Relaxed structures: KNbO3/La0.5Y0.5ScO3 on KNbO3(001)

Each layer is strained to the substrate's lattice, and an alloy is one ordered cell. In a superlattice, the layers' middles were held while the interfaces relaxed.

Bulk La0.5Y0.5ScO3, strained in its (001) plane, started from a⁻a⁻c⁻ tilts (La0.5Y0.5ScO3), relaxed in r2SCAN:
{"group": "Pmma", "cell": {"a": 8.092, "b": 5.652, "c": 5.652}, "sites": [["La", "2e", 0.25, 0, 0.4837], ["O", "2e", 0.25, 0, 0.8919], ["O", "2f", 0.25, 0.5, 0.6352], ["O", "8l", 0.0698, 0.2553, 0.246], ["Sc", "2a", 0, 0, 0], ["Sc", "2d", 0, 0.5, 0.5], ["Y", "2f", 0.25, 0.5, 0.0333]]}

A superlattice of the two layers (11 K, 7 La, 11 Nb, 72 O, 13 Sc and 6 Y atoms), relaxed in r2SCAN:
120
Lattice="5.652 0 0 0 5.652 0 0 0 48.0386" pbc="T T T"
Nb 5.575 0.011 0.033
O 4.028 1.099 0.049
O 4.545 4.005 0.044
O 0.15 0.013 1.943
K 0.011 2.768 2.033
O 2.737 2.841 2.063
K 2.834 5.577 2.05
O 1.418 1.415 4.044
O 4.256 1.421 3.966
Nb 2.831 2.688 3.957
O 1.411 4.261 4.041
O 4.264 4.268 3.964
Nb 0.022 5.527 4.045
O 5.639 0.002 5.992
K 0.002 2.792 6.012
O 2.846 2.837 6.019
K 2.836 5.62 6.013
Nb 0 0 7.992
O 1.413 1.413 7.992
O 4.239 1.413 7.992
Nb 2.826 2.826 7.992
O 1.413 4.239 7.992
O 4.239 4.239 7.992
O -0.001 0 9.99
K 2.825 0 9.99
K 0.001 2.826 9.99
O 2.827 2.826 9.99
Nb 0 0 11.988
O 1.413 1.413 11.989
O 4.239 1.413 11.988
Nb 2.826 2.826 11.988
O 1.413 4.239 11.989
O 4.239 4.239 11.988
O 0.001 0 13.986
K 2.827 0 13.986
O 2.825 2.826 13.986
K 5.651 2.826 13.986
Nb 0.002 0.125 15.979
O 1.408 1.382 15.957
O 4.24 1.383 16.002
Nb 2.816 2.951 15.979
O 1.408 4.208 15.959
O 4.231 4.208 16.004
K 2.812 0.062 17.943
O 2.74 2.797 17.97
K 0 2.882 17.956
O 0.069 5.631 17.973
O 4.254 4.219 19.849
O 4.203 1.366 19.859
Nb 5.614 0.122 19.978
Nb 2.847 2.971 19.974
O 1.424 1.376 20.131
O 1.479 4.298 20.134
O 3.073 2.737 21.863
O 5.321 5.599 21.888
K 0.032 2.914 22.046
La 2.796 0.226 22.095
O 1.376 1.484 23.649
O 1.844 4.543 23.679
Sc 0.094 5.58 24.043
Sc 2.822 2.8 24.06
O 4.096 1.153 24.325
O 4.564 3.927 24.558
O 0.563 0.278 26.033
Y 5.575 2.517 26.028
O 2.132 2.979 26.021
La 2.91 5.417 25.956
O 3.995 1.159 27.538
O 4.558 3.92 27.503
Sc 2.84 2.835 28.009
Sc 0.01 5.642 28.011
O 1.118 1.724 28.52
O 1.687 4.501 28.459
La 2.777 0.262 30.004
O 3.545 2.658 30.008
Y 0.097 3.113 29.996
O 5.09 5.333 30.01
O 1.106 1.728 31.482
O 1.685 4.512 31.567
Sc 0 0 32.002
Sc 2.826 2.826 32.002
O 3.967 1.14 32.437
O 4.546 3.924 32.522
O 0.558 0.32 34.006
Y 5.562 2.54 34.006
O 2.115 2.987 34.006
La 2.876 5.391 34.006
O 4.546 3.924 35.491
O 3.967 1.14 35.576
Sc 0 0 36.011
Sc 2.826 2.826 36.011
O 1.685 4.512 36.446
O 1.106 1.728 36.531
La 2.776 0.261 38.016
O 3.537 2.665 38.016
Y 0.09 3.112 38.016
O 5.094 5.332 38.016
O 1.106 1.73 39.49
O 1.678 4.515 39.583
Sc 5.646 0.01 40.009
Sc 2.82 2.829 40.01
O 3.966 1.153 40.454
O 4.533 3.938 40.546
O 0.55 0.34 42.007
Y 5.545 2.554 42.02
O 2.099 2.988 42.004
La 2.866 5.393 42.013
O 4.548 3.921 43.535
O 3.938 1.136 43.596
Sc 0.003 0.018 43.99
Sc 2.782 2.826 44.002
O 1.701 4.554 44.39
O 1.067 1.758 44.543
La 2.772 0.236 46.001
O 3.438 2.697 45.982
Y 0.002 3.123 46.037
O 5.168 5.405 45.995
O 1.136 1.554 47.543
O 1.523 4.413 47.563
Sc 2.855 2.867 48.013
